Relaxed structures: P63/mmc CrSb(10-10) on P213 PdGa(110)

3 cells of CrSb(10-10) on 2 of PdGa(110), with [1-21-3] along [1-10]; the film is strained by +2.6% and −4.1% in the plane and +0.8% along its normal. The learned potential PET-MAD placed the film on the substrate, for up to three pairs of terminations. DFT then relaxed up to 6 Å on each side of the interface, with the rest of the substrate held and the rest of the film rigid, and the same atoms of each slab alone.

The interface (24 Cr, 32 Ga, 32 Pd and 24 Sb atoms), relaxed in r2SCAN+rVV10:
112
Lattice="0 6.9147 0 -9.7789 0 0 0 0 40.96" pbc="T T F"
Ga -6.205 1.845 6.799
Ga -1.315 1.845 6.799
Ga -8.081 3.65 7.06
Ga -3.192 3.65 7.06
Pd -5.578 4.193 7.733
Pd -0.689 4.193 7.733
Ga -9.076 6.311 7.751
Ga -4.187 6.311 7.751
Pd -6.681 6.895 8.379
Pd -1.791 6.895 8.379
Pd -9.066 1.762 8.68
Pd -4.177 1.762 8.68
Ga -6.576 2.374 9.475
Ga -1.686 2.374 9.475
Pd -8.04 4.474 9.5
Pd -3.15 4.474 9.5
Ga -5.672 5.191 10.08
Ga -0.782 5.191 10.08
Ga -8.101 0.022 10.489
Ga -3.211 0.022 10.489
Pd -5.601 0.714 11.16
Pd -0.711 0.714 11.16
Ga -9.018 2.801 11.164
Ga -4.128 2.801 11.164
Pd -6.621 3.446 11.9
Pd -1.731 3.446 11.9
Pd -9.083 5.186 12.14
Pd -4.193 5.186 12.14
Pd -8.03 0.984 12.884
Pd -3.141 0.984 12.884
Ga -6.566 5.829 12.884
Ga -1.677 5.829 12.884
Ga -5.657 1.729 13.527
Ga -0.768 1.729 13.527
Ga -8.102 3.457 13.97
Ga -3.212 3.457 13.97
Pd -5.592 4.183 14.591
Pd -0.708 4.158 14.638
Ga -9.034 6.257 14.605
Ga -4.111 6.259 14.608
Pd -6.661 6.905 15.305
Pd -1.712 6.896 15.352
Pd -4.166 1.731 15.562
Pd -9.091 1.711 15.651
Ga -6.619 2.388 16.256
Pd -3.137 4.431 16.339
Pd -8.105 4.476 16.345
Ga -1.666 2.338 16.419
Ga -5.648 5.18 16.927
Ga -0.773 5.157 17.05
Ga -3.19 6.864 17.371
Ga -8.057 6.879 17.54
Pd -5.617 0.71 17.832
Ga -4.129 2.781 18.047
Pd -0.635 0.726 18.161
Ga -9.027 2.844 18.209
Pd -6.582 3.496 18.598
Pd -1.76 3.418 18.855
Pd -4.265 5.152 19.039
Pd -9.168 5.194 19.191
Pd -3.417 0.844 19.682
Ga -1.881 5.739 19.883
Ga -6.039 1.454 20.091
Sb -6.5 5.308 20.675
Sb -9.653 0.719 20.781
Pd -8.165 2.952 20.761
Sb -3.207 3.035 21.111
Cr -8.884 5.352 22.138
Cr -3.988 5.421 22.06
Cr -2.279 0.685 22.194
Cr -5.678 3.045 22.245
Cr -0.729 3.049 22.176
Cr -7.231 0.677 22.252
Sb -4.774 0.728 23.449
Sb -1.549 5.315 23.448
Sb -8.089 3.036 23.52
Sb -1.55 1.873 24.584
Sb -4.802 4.237 24.55
Sb -8.087 6.468 24.582
Cr -8.902 1.861 25.84
Cr -3.995 1.903 25.818
Cr -7.242 4.205 25.843
Cr -2.373 4.181 25.813
Cr -5.631 6.492 25.832
Cr -0.739 6.494 25.827
Sb -6.444 1.882 27.023
Sb -9.703 4.187 27.023
Sb -3.184 6.492 27.023
Sb -9.703 0.729 28.233
Sb -3.184 3.034 28.233
Sb -6.444 5.339 28.233
Cr -7.258 0.729 29.444
Cr -2.369 0.729 29.444
Cr -5.629 3.034 29.444
Cr -0.739 3.034 29.444
Cr -8.888 5.339 29.444
Cr -3.999 5.339 29.444
Sb -4.814 0.729 30.654
Sb -8.073 3.034 30.654
Sb -1.554 5.339 30.654
Sb -1.554 1.882 31.865
Sb -4.814 4.187 31.865
Sb -8.073 6.492 31.865
Cr -8.888 1.882 33.075
Cr -3.999 1.882 33.075
Cr -7.258 4.187 33.075
Cr -2.369 4.187 33.075
Cr -5.629 6.492 33.075
Cr -0.739 6.492 33.075
Sb -6.444 1.882 34.286
Sb -9.703 4.187 34.286
Sb -3.184 6.492 34.286

The strained slab of P63/mmc CrSb(10-10) alone (24 Cr and 24 Sb atoms), relaxed in r2SCAN+rVV10:
48
Lattice="0 6.9147 0 -9.7789 0 0 0 0 26.88" pbc="T T F"
Sb -9.656 0.705 6.813
Sb -3.137 3.01 6.813
Sb -6.396 5.315 6.813
Cr -7.231 0.674 8.055
Cr -2.303 0.735 8.054
Cr -5.562 3.039 8.054
Cr -0.711 2.979 8.055
Cr -8.822 5.344 8.054
Cr -3.971 5.284 8.055
Sb -4.767 0.705 9.227
Sb -8.026 3.009 9.227
Sb -1.507 5.314 9.227
Sb -1.507 1.857 10.438
Sb -4.767 4.162 10.438
Sb -8.027 6.466 10.438
Cr -8.84 1.856 11.646
Cr -3.954 1.858 11.646
Cr -7.213 4.163 11.646
Cr -2.32 4.161 11.646
Cr -5.58 6.466 11.646
Cr -0.694 6.467 11.646
Sb -6.397 1.857 12.835
Sb -9.656 4.162 12.835
Sb -3.137 6.467 12.835
Sb -9.656 0.704 14.045
Sb -3.137 3.009 14.045
Sb -6.397 5.314 14.045
Cr -7.212 0.704 15.256
Cr -2.322 0.704 15.256
Cr -5.582 3.009 15.256
Cr -0.692 3.009 15.256
Cr -8.841 5.314 15.256
Cr -3.952 5.314 15.256
Sb -4.767 0.704 16.466
Sb -8.026 3.009 16.466
Sb -1.507 5.314 16.466
Sb -1.507 1.857 17.677
Sb -4.767 4.162 17.677
Sb -8.026 6.467 17.677
Cr -8.841 1.857 18.887
Cr -3.952 1.857 18.887
Cr -7.212 4.162 18.887
Cr -2.322 4.162 18.887
Cr -5.582 6.467 18.887
Cr -0.692 6.467 18.887
Sb -6.397 1.857 20.098
Sb -9.656 4.162 20.098
Sb -3.137 6.467 20.098

The interface (24 Cr, 32 Ga, 32 Pd and 24 Sb atoms), relaxed in r2SCAN+rVV10:
112
Lattice="0 6.9147 0 -9.7789 0 0 0 0 40.96" pbc="T T F"
Ga -7.97 3.571 6.762
Ga -3.08 3.571 6.762
Pd -5.529 4.178 7.398
Pd -0.64 4.178 7.398
Ga -9.071 6.335 7.394
Ga -4.182 6.335 7.394
Pd -6.639 6.857 8.073
Pd -1.75 6.857 8.073
Pd -9.018 1.762 8.29
Pd -4.129 1.762 8.29
Ga -6.527 2.327 8.898
Ga -1.638 2.327 8.898
Pd -8.032 4.475 9.149
Pd -3.142 4.475 9.149
Ga -5.647 5.168 9.711
Ga -0.758 5.168 9.711
Ga -8.1 0.036 10.098
Ga -3.211 0.036 10.098
Ga -9.006 2.796 10.745
Ga -4.116 2.796 10.745
Pd -5.594 0.719 10.768
Pd -0.705 0.719 10.768
Pd -6.606 3.437 11.472
Pd -1.717 3.437 11.472
Pd -9.054 5.189 11.798
Pd -4.165 5.189 11.798
Pd -8.03 0.984 12.471
Pd -3.141 0.984 12.471
Ga -6.566 5.829 12.471
Ga -1.677 5.829 12.471
Ga -5.657 1.729 13.114
Ga -0.768 1.729 13.114
Ga -8.102 3.457 13.557
Ga -3.212 3.457 13.557
Pd -5.586 4.202 14.2
Pd -0.696 4.202 14.2
Ga -9.011 6.272 14.2
Ga -4.122 6.272 14.2
Pd -6.633 0.012 14.914
Pd -1.732 6.909 14.949
Pd -9.094 1.742 15.209
Pd -4.195 1.741 15.177
Ga -6.599 2.4 15.936
Pd -8.059 4.461 15.929
Pd -3.117 4.461 15.926
Ga -1.674 2.35 15.96
Ga -5.636 5.195 16.533
Ga -0.782 5.163 16.61
Ga -8.154 0.026 16.946
Ga -3.211 6.897 16.984
Ga -4.11 2.822 17.52
Pd -5.604 0.805 17.598
Ga -9.07 2.831 17.69
Pd -0.683 0.718 17.76
Pd -6.712 3.529 18.42
Pd -1.784 3.379 18.497
Pd -9.167 5.195 18.713
Pd -4.224 5.192 18.667
Ga -6.703 6.016 19.011
Pd -3.192 0.889 19.34
Ga -1.732 5.635 19.621
Ga -8.901 0.636 19.77
Ga -4.617 3.044 19.977
Pd -6.587 1.374 20.285
Sb -1.448 2 20.901
Sb -7.917 4.045 20.882
Sb -4.709 6.385 21.094
Cr -0.673 4.344 21.926
Cr -8.793 1.821 22.147
Cr -2.233 6.554 22.143
Cr -3.933 1.875 22.191
Cr -5.533 4.079 22.225
Cr -7.206 6.405 22.182
Sb -3.045 4.185 23.34
Sb -6.378 1.798 23.436
Sb -9.614 6.478 23.4
Sb -3.103 0.729 24.532
Sb -9.628 3.036 24.457
Sb -6.359 5.297 24.556
Cr -2.27 3.022 25.75
Cr -5.538 0.687 25.787
Cr -0.656 0.729 25.762
Cr -7.195 3.01 25.779
Cr -8.806 5.306 25.764
Cr -3.904 5.323 25.752
Sb -7.989 0.709 26.964
Sb -4.729 3.014 26.964
Sb -1.47 5.319 26.964
Sb -1.47 1.862 28.174
Sb -7.989 4.167 28.174
Sb -4.729 6.472 28.174
Cr -8.804 1.862 29.385
Cr -3.915 1.862 29.385
Cr -5.544 4.167 29.385
Cr -0.655 4.167 29.385
Cr -7.174 6.472 29.385
Cr -2.285 6.472 29.385
Sb -6.359 1.862 30.596
Sb -3.1 4.167 30.596
Sb -9.619 6.472 30.596
Sb -3.1 0.709 31.806
Sb -9.619 3.014 31.806
Sb -6.359 5.319 31.806
Cr -5.544 0.709 33.017
Cr -0.655 0.709 33.017
Cr -7.174 3.014 33.017
Cr -2.285 3.014 33.017
Cr -8.804 5.319 33.017
Cr -3.915 5.319 33.017
Sb -7.989 0.709 34.227
Sb -4.729 3.014 34.227
Sb -1.47 5.319 34.227

The interface (24 Cr, 32 Ga, 32 Pd and 24 Sb atoms), relaxed in r2SCAN+rVV10:
112
Lattice="0 6.9147 0 -9.7789 0 0 0 0 40.96" pbc="T T F"
Pd -5.523 4.22 6.824
Pd -0.634 4.22 6.824
Ga -8.991 6.286 6.754
Ga -4.102 6.286 6.754
Pd -6.585 6.853 7.375
Pd -1.696 6.853 7.375
Pd -9.059 1.734 7.648
Pd -4.17 1.734 7.648
Ga -6.607 2.341 8.085
Ga -1.718 2.341 8.085
Pd -8.036 4.461 8.366
Pd -3.146 4.461 8.366
Ga -5.694 5.167 9.055
Ga -0.805 5.167 9.055
Ga -8.092 0.026 9.393
Ga -3.203 0.026 9.393
Ga -9.013 2.805 10.008
Ga -4.123 2.805 10.008
Pd -5.607 0.729 10.062
Pd -0.718 0.729 10.062
Pd -6.623 3.431 10.759
Pd -1.733 3.431 10.759
Pd -9.045 5.184 11.067
Pd -4.156 5.184 11.067
Pd -8.03 0.984 11.757
Pd -3.141 0.984 11.757
Ga -6.566 5.829 11.757
Ga -1.677 5.829 11.757
Ga -5.657 1.729 12.399
Ga -0.768 1.729 12.399
Ga -8.102 3.457 12.842
Ga -3.212 3.457 12.842
Pd -5.586 4.202 13.485
Pd -0.696 4.202 13.485
Ga -9.011 6.272 13.485
Ga -4.122 6.272 13.485
Pd -6.638 0 14.23
Pd -1.749 0 14.23
Pd -4.202 1.718 14.511
Pd -9.08 1.754 14.48
Ga -6.549 2.37 15.24
Ga -1.704 2.385 15.186
Pd -3.177 4.45 15.223
Pd -7.998 4.479 15.205
Ga -0.757 5.19 15.796
Ga -5.62 5.188 15.879
Ga -8.085 0.051 16.269
Ga -3.218 6.907 16.36
Pd -0.697 0.754 16.882
Ga -8.947 2.834 16.922
Pd -5.565 0.729 17.049
Ga -4.12 2.813 17.039
Pd -1.768 3.555 17.61
Pd -6.582 3.391 17.691
Pd -9.079 5.182 17.835
Pd -4.219 5.17 18.044
Ga -6.666 5.765 18.513
Ga -1.668 5.846 18.551
Pd -7.99 1.02 18.687
Pd -3.067 1.093 18.778
Ga -0.648 1.939 19.091
Ga -5.517 1.483 19.549
Ga -2.794 3.451 19.937
Ga -8.935 5.918 20.146
Sb -5.407 4.579 20.716
Sb -8.703 2.181 21.073
Sb -2.098 6.779 21.098
Cr -4.667 0.017 22.054
Cr -6.201 2.277 22.086
Cr -1.43 2.287 22.184
Cr -3.052 4.537 22.248
Cr -7.893 4.588 22.188
Cr -9.511 6.874 22.395
Sb -7.03 6.885 23.441
Sb -3.839 2.252 23.465
Sb -0.579 4.544 23.483
Sb -0.586 1.142 24.642
Sb -7.067 3.417 24.553
Sb -3.825 5.729 24.571
Cr -7.886 1.131 25.822
Cr -3.017 1.104 25.836
Cr -9.511 3.418 25.845
Cr -4.646 3.428 25.833
Cr -6.255 5.719 25.825
Cr -1.392 5.734 25.847
Sb -5.452 1.119 27.03
Sb -2.192 3.424 27.03
Sb -8.711 5.729 27.03
Sb -8.711 2.272 28.241
Sb -5.452 4.577 28.241
Sb -2.192 6.882 28.241
Cr -6.267 2.272 29.452
Cr -1.377 2.272 29.452
Cr -7.896 4.577 29.452
Cr -3.007 4.577 29.452
Cr -9.526 6.882 29.452
Cr -4.637 6.882 29.452
Sb -3.822 2.272 30.662
Sb -0.562 4.577 30.662
Sb -7.082 6.882 30.662
Sb -0.562 1.119 31.873
Sb -7.082 3.424 31.873
Sb -3.822 5.729 31.873
Cr -7.896 1.119 33.083
Cr -3.007 1.119 33.083
Cr -9.526 3.424 33.083
Cr -4.637 3.424 33.083
Cr -6.267 5.729 33.083
Cr -1.377 5.729 33.083
Sb -5.452 1.119 34.294
Sb -2.192 3.424 34.294
Sb -8.711 5.729 34.294
